Relaxed structures from a DFT study of the aqueous equilibrium [CoF5(H2O)]²⁻ + F⁻ ⇌ [CoF6]³⁻ + H2O

They can include metastable forms and fragments. Learned potentials proposed many of the starting structures.

A dissolved species (1 Co and 6 F atoms, charge -3, singlet), relaxed in B3LYP-D4 in a continuum of water:
7
pbc="F F F"
Co 0 0 0
F -1.803 -0.159 0.529
F -0.457 1.458 -1.107
F 0.314 1.186 1.432
F -0.314 -1.186 -1.433
F 0.457 -1.458 1.107
F 1.803 0.159 -0.529

A dissolved species (1 Co and 6 F atoms, charge -3, quintet), relaxed in B3LYP-D4 in a continuum of water:
7
pbc="F F F"
Co 0 0 0
F 0.264 -1.923 -0.155
F -0.264 1.923 0.155
F 1.384 0.298 -1.399
F -1.384 -0.298 1.399
F 1.384 0.029 1.378
F -1.385 -0.029 -1.378

A dissolved species (1 Co and 6 F atoms, charge -3, quintet), relaxed in B3LYP-D4 in a continuum of water:
7
pbc="F F F"
Co 0 0 0
F -1.317 -1.492 -0.051
F 1.43 -1.255 -0.168
F -1.43 1.255 0.168
F -0.101 0.149 -1.983
F 1.317 1.492 0.051
F 0.101 -0.149 1.983

A dissolved species with 12 outer waters (1 Co, 6 F, 24 H and 12 O atoms, charge -3, quintet), relaxed in B3LYP-D4 in a continuum of water:
43
pbc="F F F"
Co -0.178 0.358 -0.136
F -0.252 -1.601 -0.304
F -0.013 2.303 0.091
F 1.049 0.359 -1.603
F -1.483 0.347 1.256
F 1.294 0.121 1.157
F -1.674 0.607 -1.402
O 0.706 -1.114 3.454
H 0.099 -0.426 3.802
H 1.002 -0.711 2.603
O 3.692 -0.052 -1.806
H 2.718 0.087 -1.773
H 4 0.522 -2.523
O -3.207 -1.725 1.445
H -2.502 -2.371 1.666
H -2.693 -0.889 1.399
O 2.412 3.419 -0.43
H 1.505 3.059 -0.315
H 2.972 2.722 -0.022
O -1.397 -2.811 -2.357
H -0.906 -2.451 -1.579
H -2.283 -2.411 -2.221
O 3.703 1.18 0.723
H 3.896 0.753 -0.14
H 2.824 0.798 0.961
O 0.54 3.105 2.604
H 0.352 2.802 1.683
H 1.492 2.964 2.715
O -0.708 -3.028 1.911
H -0.501 -2.569 1.063
H -0.282 -2.445 2.578
O -3.58 -1.277 -1.359
H -2.918 -0.546 -1.386
H -3.546 -1.571 -0.423
O -1.037 1.116 3.803
H -0.435 1.856 3.56
H -1.329 0.804 2.919
O -1.525 1.006 -4.047
H -1.624 0.959 -3.069
H -0.881 0.286 -4.214
O 0.343 -1.136 -3.816
H -0.302 -1.77 -3.429
H 0.656 -0.629 -3.037

A dissolved species with 12 outer waters (1 Co, 6 F, 24 H and 12 O atoms, charge -3, quintet), relaxed in B3LYP-D4 in a continuum of water:
43
pbc="F F F"
Co 0.071 -0.193 0.163
F 0.074 -2.171 0.125
F 0.09 1.794 0.279
F 0.968 -0.116 -1.479
F -0.866 -0.256 1.824
F 1.83 -0.223 1.067
F -1.68 -0.129 -0.757
O 0.704 -1.766 -3.59
H 0.242 -2.506 -3.132
H 0.868 -1.131 -2.857
O 2.187 0.907 3.455
H 2.137 0.458 2.579
H 1.602 1.688 3.319
O -0.755 -3.555 -1.998
H -1.588 -3.074 -2.207
H -0.434 -3.099 -1.183
O 0.34 -1.119 4.109
H 1.05 -0.439 4.084
H -0.21 -0.86 3.34
O 0.393 3.178 -1.935
H 0.35 2.662 -1.09
H 1.235 2.923 -2.34
O -1.788 1.625 -2.79
H -1.019 2.217 -2.631
H -1.775 1.019 -2.012
O 0.414 2.936 2.674
H -0.427 2.629 3.074
H 0.358 2.568 1.759
O -1.999 1.645 3.366
H -1.651 0.926 2.791
H -2.025 1.258 4.255
O -2.884 -1.803 -2.476
H -2.55 -1.407 -3.312
H -2.497 -1.216 -1.785
O -1.553 -0.459 -4.609
H -1.581 0.353 -4.049
H -0.72 -0.911 -4.337
O 1.063 -3.293 2.376
H 0.901 -2.602 3.052
H 0.717 -2.892 1.546
O 3.55 1.563 0.062
H 2.901 0.912 0.42
H 3.955 1.956 0.848

A dissolved species with 12 outer waters (1 Co, 6 F, 24 H and 12 O atoms, charge -3, singlet), relaxed in B3LYP-D4 in a continuum of water:
43
pbc="F F F"
Co 0.343 -0.125 -0.074
F -0.858 -0.867 1.153
F -0.651 1.467 -0.088
F 1.389 0.495 1.329
F -0.698 -0.776 -1.499
F 1.318 -1.72 -0.066
F 1.545 0.644 -1.286
O -3.061 -2.322 0.621
H -3.352 -1.837 -0.181
H -2.226 -1.856 0.848
O -0.221 3.904 0.887
H -1.108 4.286 0.958
H -0.362 3.016 0.479
O 1.085 0.835 -3.958
H 1.215 0.876 -2.985
H 0.856 -0.109 -4.089
O 0.378 -1.909 -3.677
H 1.224 -2.249 -3.308
H -0.069 -1.538 -2.881
O 3.961 -0.169 -2.056
H 4.083 0.283 -2.904
H 3.09 0.156 -1.722
O 0.594 2.315 3.074
H 0.943 1.632 2.448
H 0.307 3.031 2.467
O -3.302 1.654 0.013
H -2.316 1.587 0.001
H -3.498 2.494 -0.428
O 2.654 -2.655 -2.207
H 3.246 -1.877 -2.304
H 2.122 -2.407 -1.416
O -1.789 -0.831 5.457
H -1.75 -0.275 4.637
H -2.619 -0.576 5.886
O -1.669 0.68 3.183
H -0.93 1.328 3.245
H -1.403 0.107 2.426
O 3.727 -1.699 1.141
H 4.227 -2.269 0.539
H 2.834 -1.639 0.732
O -3.366 -0.613 -1.631
H -3.513 0.208 -1.11
H -2.383 -0.679 -1.651

A dissolved species with 12 outer waters (1 Co, 6 F, 24 H and 12 O atoms, charge -3, singlet), relaxed in B3LYP-D4 in a continuum of water:
43
pbc="F F F"
Co 0.101 -0.352 -0.213
F -1.756 -0.183 -0.386
F 0.284 1.321 -1.042
F 0.064 0.465 1.47
F 0.152 -1.198 -1.879
F -0.094 -2.013 0.619
F 1.953 -0.511 -0.047
O -0.879 3.486 0.084
H -0.365 3.489 0.92
H -0.494 2.716 -0.394
O -3.453 -2.227 -0.244
H -2.885 -1.431 -0.369
H -3.225 -2.48 0.675
O 2.266 2.101 -2.578
H 2.021 2.935 -3.005
H 1.487 1.852 -2.018
O -3.123 1.865 0.66
H -2.446 2.568 0.545
H -2.687 1.092 0.233
O 1.883 -0.43 -3.786
H 2.084 0.496 -3.534
H 1.199 -0.7 -3.13
O -2.178 0.406 2.934
H -1.306 0.391 2.475
H -2.713 0.948 2.317
O 3.584 -1.679 -1.863
H 3.157 -1.318 -2.668
H 3.009 -1.324 -1.15
O -2.184 -2.363 2.306
H -2.338 -1.438 2.602
H -1.401 -2.274 1.718
O 0.741 2.893 2.31
H 0.554 1.969 2.016
H 0.315 2.966 3.178
O 1.611 -2.526 2.625
H 1.029 -2.902 3.301
H 1.007 -2.303 1.879
O 3.55 1.667 -0.03
H 3.308 2.016 -0.909
H 2.961 0.884 0.053
O -1.581 -3.275 -2.142
H -2.277 -3.055 -1.488
H -0.937 -2.539 -2.045
